Relaxed structures from a DFT study of BMe3 adsorbed on bare Co(0001)

They can include metastable forms and reference structures, such as a clean host or a free molecule. Learned potentials proposed many of the starting structures, and made any amorphous part.

A slab (BC3Co64H9, net moment 115.6 μB), relaxed in r2SCAN+rVV10 with the first 32 atoms held:
77
Lattice="9.8533 0 0 -4.9267 8.5332 0 0 0 27" pbc="T T F"
Co 0 1.422 5
Co 2.463 1.422 5
Co 4.927 1.422 5
Co 7.39 1.422 5
Co -1.232 3.555 5
Co 1.232 3.555 5
Co 3.695 3.555 5
Co 6.158 3.555 5
Co -2.463 5.689 5
Co 0 5.689 5
Co 2.463 5.689 5
Co 4.927 5.689 5
Co -3.695 7.822 5
Co -1.232 7.822 5
Co 1.232 7.822 5
Co 3.695 7.822 5
Co 1.232 0.711 7.001
Co 3.695 0.711 7.001
Co 6.158 0.711 7.001
Co 8.622 0.711 7.001
Co 0 2.844 7.001
Co 2.463 2.844 7.001
Co 4.927 2.844 7.001
Co 7.39 2.844 7.001
Co -1.232 4.978 7.001
Co 1.232 4.978 7.001
Co 3.695 4.978 7.001
Co 6.158 4.978 7.001
Co -2.463 7.111 7.001
Co 0 7.111 7.001
Co 2.463 7.111 7.001
Co 4.927 7.111 7.001
Co -0.043 1.444 9.045
Co 2.425 1.445 9.045
Co -1.27 3.578 9.044
Co 1.19 3.582 9.044
Co 3.651 3.578 9.046
Co 6.117 3.583 9.043
Co -2.508 5.71 9.043
Co 4.886 5.713 9.046
Co -3.737 7.849 9.046
Co 4.902 1.435 9.082
Co 7.333 1.433 9.079
Co -0.038 5.732 9.083
Co 2.42 5.733 9.081
Co -1.255 7.837 9.076
Co 1.191 7.845 9.149
Co 3.635 7.838 9.086
Co 1.198 0.733 10.976
Co 3.632 0.741 10.956
Co 8.612 0.753 10.959
Co -0.032 2.862 10.976
Co 2.427 2.864 10.976
Co 4.885 2.882 10.958
Co 7.364 2.881 10.96
Co -1.278 4.98 10.959
Co 1.202 4.966 10.958
Co 3.672 4.982 10.961
Co 6.124 4.997 10.968
Co -2.515 7.128 10.958
Co 4.914 7.128 10.96
Co 6.123 0.759 11.133
Co -0.059 7.115 11.13
Co 2.456 7.117 11.134
H 6.131 1.706 12.757
H 3.277 6.636 12.751
H -0.893 6.671 12.77
B 1.201 7.838 13.025
C 5.844 0.844 13.439
C 0.009 6.826 13.441
C 2.673 7.311 13.439
H 4.803 1.036 13.704
H 0.356 5.821 13.686
H 3.361 8.113 13.71
H 6.481 1.085 14.298
H 2.563 6.63 14.292
H -0.498 7.25 14.316

A slab (BC3Co64H9, net moment 115.6 μB), relaxed in r2SCAN+rVV10 with the first 32 atoms held:
77
Lattice="9.8533 0 0 -4.9267 8.5332 0 0 0 27" pbc="T T F"
Co 0 1.422 5
Co 2.463 1.422 5
Co 4.927 1.422 5
Co 7.39 1.422 5
Co -1.232 3.555 5
Co 1.232 3.555 5
Co 3.695 3.555 5
Co 6.158 3.555 5
Co -2.463 5.689 5
Co 0 5.689 5
Co 2.463 5.689 5
Co 4.927 5.689 5
Co -3.695 7.822 5
Co -1.232 7.822 5
Co 1.232 7.822 5
Co 3.695 7.822 5
Co 1.232 0.711 7.001
Co 3.695 0.711 7.001
Co 6.158 0.711 7.001
Co 8.622 0.711 7.001
Co 0 2.844 7.001
Co 2.463 2.844 7.001
Co 4.927 2.844 7.001
Co 7.39 2.844 7.001
Co -1.232 4.978 7.001
Co 1.232 4.978 7.001
Co 3.695 4.978 7.001
Co 6.158 4.978 7.001
Co -2.463 7.111 7.001
Co 0 7.111 7.001
Co 2.463 7.111 7.001
Co 4.927 7.111 7.001
Co -0.041 1.445 9.046
Co 2.418 1.444 9.044
Co 1.19 3.582 9.046
Co -0.043 5.711 9.044
Co 2.424 5.711 9.045
Co -3.736 7.85 9.044
Co -1.27 7.844 9.045
Co 1.191 7.848 9.045
Co 3.651 7.845 9.046
Co 4.888 1.466 9.079
Co 7.346 1.466 9.086
Co -1.292 3.571 9.082
Co 3.672 3.57 9.082
Co 6.118 3.579 9.149
Co -2.521 5.7 9.084
Co 4.902 5.701 9.077
Co 1.197 0.731 10.968
Co 3.649 0.715 10.96
Co 6.117 0.699 10.959
Co 8.6 0.714 10.961
Co -0.016 2.862 10.961
Co 2.41 2.861 10.958
Co -1.237 5.009 10.958
Co 1.196 5 10.976
Co 3.637 5.017 10.956
Co -2.489 7.15 10.96
Co -0.032 7.13 10.976
Co 2.427 7.129 10.976
Co 4.886 7.147 10.959
Co 4.867 2.85 11.132
Co 7.38 2.848 11.134
Co 6.124 5.027 11.132
H 8.213 2.386 12.747
H 4.056 2.358 12.754
H 6.087 5.972 12.761
B 6.128 3.574 13.026
C 7.329 2.573 13.439
C 4.657 3.037 13.439
C 6.394 5.115 13.441
H 6.986 1.576 13.719
H 3.964 3.835 13.713
H -2.419 5.324 13.7
H 4.773 2.358 14.292
H 7.869 3.017 14.284
H 5.759 5.347 14.304

A slab (BC3Co64H9, net moment 115.6 μB), relaxed in r2SCAN+rVV10 with the first 32 atoms held:
77
Lattice="9.8533 0 0 -4.9267 8.5332 0 0 0 27" pbc="T T F"
Co 0 1.422 5
Co 2.463 1.422 5
Co 4.927 1.422 5
Co 7.39 1.422 5
Co -1.232 3.555 5
Co 1.232 3.555 5
Co 3.695 3.555 5
Co 6.158 3.555 5
Co -2.463 5.689 5
Co 0 5.689 5
Co 2.463 5.689 5
Co 4.927 5.689 5
Co -3.695 7.822 5
Co -1.232 7.822 5
Co 1.232 7.822 5
Co 3.695 7.822 5
Co 1.232 0.711 7.001
Co 3.695 0.711 7.001
Co 6.158 0.711 7.001
Co 8.622 0.711 7.001
Co 0 2.844 7.001
Co 2.463 2.844 7.001
Co 4.927 2.844 7.001
Co 7.39 2.844 7.001
Co -1.232 4.978 7.001
Co 1.232 4.978 7.001
Co 3.695 4.978 7.001
Co 6.158 4.978 7.001
Co -2.463 7.111 7.001
Co 0 7.111 7.001
Co 2.463 7.111 7.001
Co 4.927 7.111 7.001
Co -0.038 1.444 9.047
Co 2.422 1.444 9.047
Co 4.888 1.446 9.044
Co 7.348 1.445 9.042
Co -1.272 3.58 9.042
Co 3.654 3.581 9.044
Co -2.503 5.71 9.044
Co 4.884 5.711 9.044
Co -3.735 7.847 9.047
Co 1.193 3.6 9.073
Co 6.117 3.579 9.054
Co -0.021 5.722 9.12
Co 2.404 5.723 9.123
Co -1.254 7.835 9.071
Co 1.193 7.824 9.12
Co 3.637 7.833 9.073
Co 1.197 0.731 10.979
Co 3.656 0.745 10.957
Co 8.594 0.746 10.959
Co 6.126 0.771 10.963
Co -0.044 2.85 10.959
Co 2.441 2.851 10.958
Co 4.896 2.864 10.974
Co 7.354 2.865 10.973
Co -1.3 4.975 10.963
Co 3.698 4.976 10.963
Co 6.126 4.995 10.974
Co -2.513 7.127 10.958
Co 4.909 7.127 10.958
Co 1.2 4.972 11.129
Co -0.056 7.143 11.126
Co 2.452 7.142 11.129
H -0.917 7.643 12.647
H 1.224 3.997 12.663
H 3.308 7.607 12.664
B 1.182 6.428 13.006
C 1.185 4.857 13.422
C -0.181 7.207 13.416
C 2.537 7.222 13.422
H 0.28 4.593 13.974
H 2.065 4.617 14.022
H -0.853 6.557 13.98
H 3.182 6.589 14.035
H 0.039 8.104 13.998
H 2.308 8.144 13.961

A slab (BC3Co64H9, net moment 115.4 μB), relaxed in r2SCAN+rVV10 with the first 32 atoms held:
77
Lattice="9.8533 0 0 -4.9267 8.5332 0 0 0 27" pbc="T T F"
Co 0 1.422 5
Co 2.463 1.422 5
Co 4.927 1.422 5
Co 7.39 1.422 5
Co -1.232 3.555 5
Co 1.232 3.555 5
Co 3.695 3.555 5
Co 6.158 3.555 5
Co -2.463 5.689 5
Co 0 5.689 5
Co 2.463 5.689 5
Co 4.927 5.689 5
Co -3.695 7.822 5
Co -1.232 7.822 5
Co 1.232 7.822 5
Co 3.695 7.822 5
Co 1.232 0.711 7.001
Co 3.695 0.711 7.001
Co 6.158 0.711 7.001
Co 8.622 0.711 7.001
Co 0 2.844 7.001
Co 2.463 2.844 7.001
Co 4.927 2.844 7.001
Co 7.39 2.844 7.001
Co -1.232 4.978 7.001
Co 1.232 4.978 7.001
Co 3.695 4.978 7.001
Co 6.158 4.978 7.001
Co -2.463 7.111 7.001
Co 0 7.111 7.001
Co 2.463 7.111 7.001
Co 4.927 7.111 7.001
Co -0.044 1.444 9.066
Co 2.422 1.446 9.059
Co 4.886 1.445 9.059
Co 7.352 1.444 9.064
Co -1.273 3.58 9.057
Co 1.191 3.579 9.057
Co 3.654 3.579 9.059
Co 6.116 3.579 9.057
Co -2.504 5.712 9.058
Co -0.042 5.712 9.057
Co 2.423 5.716 9.064
Co 4.885 5.716 9.067
Co -3.74 7.844 9.065
Co -1.273 7.847 9.058
Co 1.194 7.844 9.066
Co 3.654 7.846 9.082
Co 1.206 0.735 10.981
Co 3.66 0.731 10.988
Co 6.116 0.736 10.981
Co 8.589 0.74 11.011
Co -0.031 2.87 10.98
Co 2.43 2.864 10.988
Co 4.892 2.863 10.988
Co 7.353 2.869 10.98
Co -1.266 4.997 10.985
Co 1.194 4.992 10.98
Co 3.66 4.987 10.98
Co 6.128 4.992 10.98
Co -2.492 7.13 10.98
Co -0.041 7.13 10.98
Co 2.42 7.127 11.011
Co 4.9 7.125 11.012
H 8.459 1.492 13.528
H 1.827 6.634 13.526
H 5.61 6.853 13.509
H 0.259 0.983 13.957
H 4.348 5.675 13.951
B 3.658 7.838 14.041
H 1.441 8.321 13.953
C 9.052 0.802 14.144
C 4.722 6.685 14.134
C 2.128 7.493 14.141
H 8.843 1.122 15.177
H 5.116 6.706 15.163
H 1.954 7.154 15.175

A slab (BC3Co64H9, net moment 103.3 μB), relaxed in rev-vdW-DF2 with the first 32 atoms held:
77
Lattice="9.8918 0 0 -4.9459 8.5665 0 0 0 27.1053" pbc="T T F"
Co 0 1.428 5.019
Co 2.473 1.428 5.019
Co 4.946 1.428 5.019
Co 7.419 1.428 5.019
Co -1.237 3.569 5.019
Co 1.237 3.569 5.019
Co 3.709 3.569 5.019
Co 6.182 3.569 5.019
Co -2.473 5.711 5.019
Co 0 5.711 5.019
Co 2.473 5.711 5.019
Co 4.946 5.711 5.019
Co -3.709 7.853 5.019
Co -1.237 7.853 5.019
Co 1.237 7.853 5.019
Co 3.709 7.853 5.019
Co 1.237 0.714 7.028
Co 3.709 0.714 7.028
Co 6.182 0.714 7.028
Co 8.656 0.714 7.028
Co 0 2.855 7.028
Co 2.473 2.855 7.028
Co 4.946 2.855 7.028
Co 7.419 2.855 7.028
Co -1.237 4.997 7.028
Co 1.237 4.997 7.028
Co 3.709 4.997 7.028
Co 6.182 4.997 7.028
Co -2.473 7.139 7.028
Co 0 7.139 7.028
Co 2.473 7.139 7.028
Co 4.946 7.139 7.028
Co 6.19 3.567 9.05
Co -2.467 5.706 9.05
Co 0.008 1.424 9.055
Co 2.481 1.423 9.057
Co 4.969 1.409 9.08
Co 7.409 1.409 9.077
Co -1.227 3.563 9.055
Co 1.244 3.565 9.055
Co 3.714 3.562 9.056
Co 0.011 5.728 9.078
Co 2.478 5.727 9.077
Co 4.956 5.705 9.05
Co -1.209 7.841 9.08
Co 3.698 7.841 9.077
Co -3.701 7.852 9.056
Co 1.244 7.848 9.163
Co 1.241 0.714 11.005
Co 3.683 0.727 10.981
Co 8.69 0.73 10.978
Co 0.007 2.852 11.003
Co 2.476 2.852 11.004
Co 4.938 2.874 10.981
Co 7.435 2.871 10.981
Co -1.243 4.974 10.979
Co 1.244 4.959 10.978
Co 3.725 4.974 10.983
Co 6.189 4.993 10.995
Co -2.491 7.137 10.983
Co 4.976 7.136 10.981
Co 6.187 0.743 11.135
Co -0.022 7.119 11.135
Co 2.504 7.121 11.131
H 6.243 1.708 12.703
H 3.32 6.602 12.695
H -0.878 6.657 12.693
B 1.236 7.851 13.006
C 5.988 0.84 13.419
C -0.013 6.903 13.418
C 2.685 7.243 13.415
H 4.968 1.076 13.758
H 0.3 5.912 13.78
H 3.391 8.01 13.765
H 6.704 1.083 14.223
H 2.538 6.492 14.21
H -0.6 7.41 14.203

A slab (BC3Co64H9, net moment 105.9 μB), relaxed in vdW-DF2 with the first 32 atoms held:
77
Lattice="10.2031 0 0 -5.1016 8.8362 0 0 0 27.9585" pbc="T T F"
Co 0 1.472 5.178
Co 2.55 1.472 5.178
Co 5.102 1.472 5.178
Co 7.652 1.472 5.178
Co -1.276 3.681 5.178
Co 1.276 3.681 5.178
Co 3.826 3.681 5.178
Co 6.377 3.681 5.178
Co -2.55 5.891 5.178
Co 0 5.891 5.178
Co 2.55 5.891 5.178
Co 5.102 5.891 5.178
Co -3.826 8.1 5.178
Co -1.276 8.1 5.178
Co 1.276 8.1 5.178
Co 3.826 8.1 5.178
Co 1.276 0.736 7.249
Co 3.826 0.736 7.249
Co 6.377 0.736 7.249
Co 8.928 0.736 7.249
Co 0 2.945 7.249
Co 2.55 2.945 7.249
Co 5.102 2.945 7.249
Co 7.652 2.945 7.249
Co -1.276 5.155 7.249
Co 1.276 5.155 7.249
Co 3.826 5.155 7.249
Co 6.377 5.155 7.249
Co -2.55 7.363 7.249
Co 0 7.363 7.249
Co 2.55 7.363 7.249
Co 5.102 7.363 7.249
Co 0.014 1.465 9.36
Co 2.564 1.465 9.36
Co 5.115 1.465 9.359
Co 7.666 1.465 9.359
Co -1.262 3.673 9.36
Co 1.289 3.673 9.36
Co 3.839 3.674 9.36
Co 6.39 3.674 9.359
Co -2.538 5.883 9.359
Co 0.013 5.882 9.358
Co 2.564 5.883 9.359
Co 5.115 5.883 9.359
Co -3.813 8.092 9.36
Co -1.263 8.092 9.358
Co 1.289 8.092 9.359
Co 3.84 8.092 9.359
Co 1.286 0.73 11.363
Co 3.835 0.731 11.359
Co 6.388 0.732 11.358
Co 8.94 0.731 11.359
Co 0.011 2.939 11.362
Co 2.561 2.939 11.363
Co 5.111 2.94 11.36
Co 7.663 2.939 11.36
Co -1.265 5.147 11.36
Co 1.286 5.147 11.359
Co 3.837 5.147 11.36
Co 6.387 5.148 11.362
Co -2.541 7.357 11.36
Co 0.008 7.356 11.356
Co 2.563 7.356 11.359
Co 5.113 7.357 11.36
H 3.036 7.216 14.258
H -0.818 7.161 14.542
H 6.699 1.241 14.565
H 4.963 0.905 14.773
H 0.371 5.869 14.842
C 5.965 0.656 15.133
C 0.05 6.872 15.143
B 1.204 7.95 15.165
C 2.708 7.484 15.277
H 3.403 8.25 15.631
H 2.842 6.573 15.87
H 6.039 1.032 16.165
H -0.321 6.778 16.177

The free adsorbate (BC3H9), relaxed in rev-vdW-DF2:
13
BC3H9
B -0.009 -0.011 -0.003
C 1.035 -0.238 -1.156
H 1.815 0.542 -1.07
H 0.587 -0.071 -2.15
H 1.541 -1.214 -1.154
C -0.091 -1.018 1.2
H 0.819 -0.873 1.815
H -0.954 -0.885 1.868
H -0.044 -2.07 0.875
C -0.956 1.242 -0.047
H -1.129 1.687 0.946
H -1.95 0.877 -0.372
H -0.661 2.031 -0.753

The free adsorbate (BC3H9), relaxed in vdW-DF2:
13
BC3H9
B -0.007 -0.01 -0.003
C 1.043 -0.234 -1.158
H 1.811 0.55 -1.088
H 0.59 -0.092 -2.146
H 1.556 -1.198 -1.146
C -0.092 -1.024 1.202
H 0.808 -0.885 1.821
H -0.955 -0.891 1.859
H -0.052 -2.068 0.875
C -0.961 1.244 -0.046
H -1.113 1.696 0.939
H -1.956 0.887 -0.354
H -0.671 2.024 -0.754
